Relaxed structures: F-43m AlAs(110) on C2/m Y2Si2O7(110)

5 cells of AlAs(110) on 4 of Y2Si2O7(110), with [1-11] along [001]; the film is strained by −2.6% and −4.3% in the plane and +2.1% along its normal. The learned potential PET-MAD placed the film on the substrate, for up to three pairs of terminations. DFT then relaxed up to 6 Å on each side of the interface, with the rest of the substrate held and the rest of the film rigid, and the same atoms of each slab alone.

The strained slab of F-43m AlAs(110) alone (45 Al and 45 As atoms), relaxed in r2SCAN+rVV10:
90
Lattice="-9.4354 0 0 -3.3193 -11.2112 0 0 0 30.24" pbc="T T F"
As -11.237 -10.556 6.675
As -4.911 -8.315 6.675
As -8.021 -6.072 6.675
As -1.696 -3.83 6.675
As -4.807 -1.587 6.675
Al -8.977 -10.7 7.389
Al -2.651 -8.457 7.389
Al -5.762 -6.216 7.389
Al -8.873 -3.973 7.388
Al -2.547 -1.731 7.388
Al -5.548 -9.21 8.876
Al -8.659 -6.968 8.875
Al -2.334 -4.725 8.876
Al -5.444 -2.483 8.875
Al -8.554 -0.241 8.875
As -7.952 -9.268 9.018
As -11.062 -7.025 9.018
As -4.737 -4.783 9.018
As -7.847 -2.541 9.018
As -1.522 -0.299 9.018
As -11.136 -10.42 10.997
As -4.811 -8.177 10.997
As -7.921 -5.935 10.997
As -1.596 -3.693 10.997
As -4.707 -1.451 10.997
Al -8.733 -10.363 11.055
Al -2.408 -8.12 11.055
Al -5.518 -5.878 11.055
Al -8.628 -3.636 11.055
Al -2.303 -1.394 11.055
As -7.956 -9.273 13.074
Al -5.559 -9.226 13.074
As -11.067 -7.031 13.074
Al -8.669 -6.984 13.074
As -4.742 -4.788 13.074
Al -2.344 -4.742 13.074
As -7.852 -2.546 13.074
Al -5.455 -2.5 13.074
Al -8.565 -0.258 13.074
As -1.527 -0.304 13.074
As -11.119 -10.394 15.121
Al -8.722 -10.348 15.121
As -4.794 -8.152 15.121
Al -11.832 -8.105 15.121
As -7.904 -5.909 15.121
Al -5.507 -5.863 15.121
As -1.579 -3.667 15.121
Al -8.617 -3.621 15.121
As -4.689 -1.425 15.121
Al -2.292 -1.379 15.121
As -7.956 -9.273 17.167
Al -5.559 -9.226 17.167
As -11.067 -7.031 17.167
Al -8.669 -6.984 17.167
As -4.742 -4.788 17.167
Al -2.344 -4.742 17.167
As -7.852 -2.546 17.167
Al -5.455 -2.5 17.167
Al -8.565 -0.258 17.167
As -1.527 -0.304 17.167
As -11.139 -10.423 19.239
Al -8.738 -10.368 19.18
As -4.814 -8.181 19.239
Al -2.413 -8.126 19.18
As -7.925 -5.939 19.239
Al -5.523 -5.884 19.18
As -1.599 -3.697 19.239
Al -8.633 -3.642 19.18
As -4.71 -1.454 19.239
Al -2.308 -1.399 19.18
As -7.957 -9.276 21.211
As -11.067 -7.033 21.211
As -4.742 -4.791 21.211
As -7.852 -2.549 21.211
As -1.527 -0.307 21.211
Al -5.555 -9.22 21.363
Al -8.665 -6.977 21.363
Al -2.34 -4.735 21.363
Al -5.45 -2.493 21.363
Al -8.56 -0.251 21.363
Al -8.985 -10.724 22.825
Al -2.66 -8.482 22.825
Al -5.77 -6.24 22.825
Al -8.88 -3.997 22.825
Al -2.555 -1.755 22.825
As -11.237 -10.569 23.554
As -4.912 -8.326 23.554
As -8.022 -6.084 23.554
As -1.697 -3.842 23.554
As -4.807 -1.6 23.554
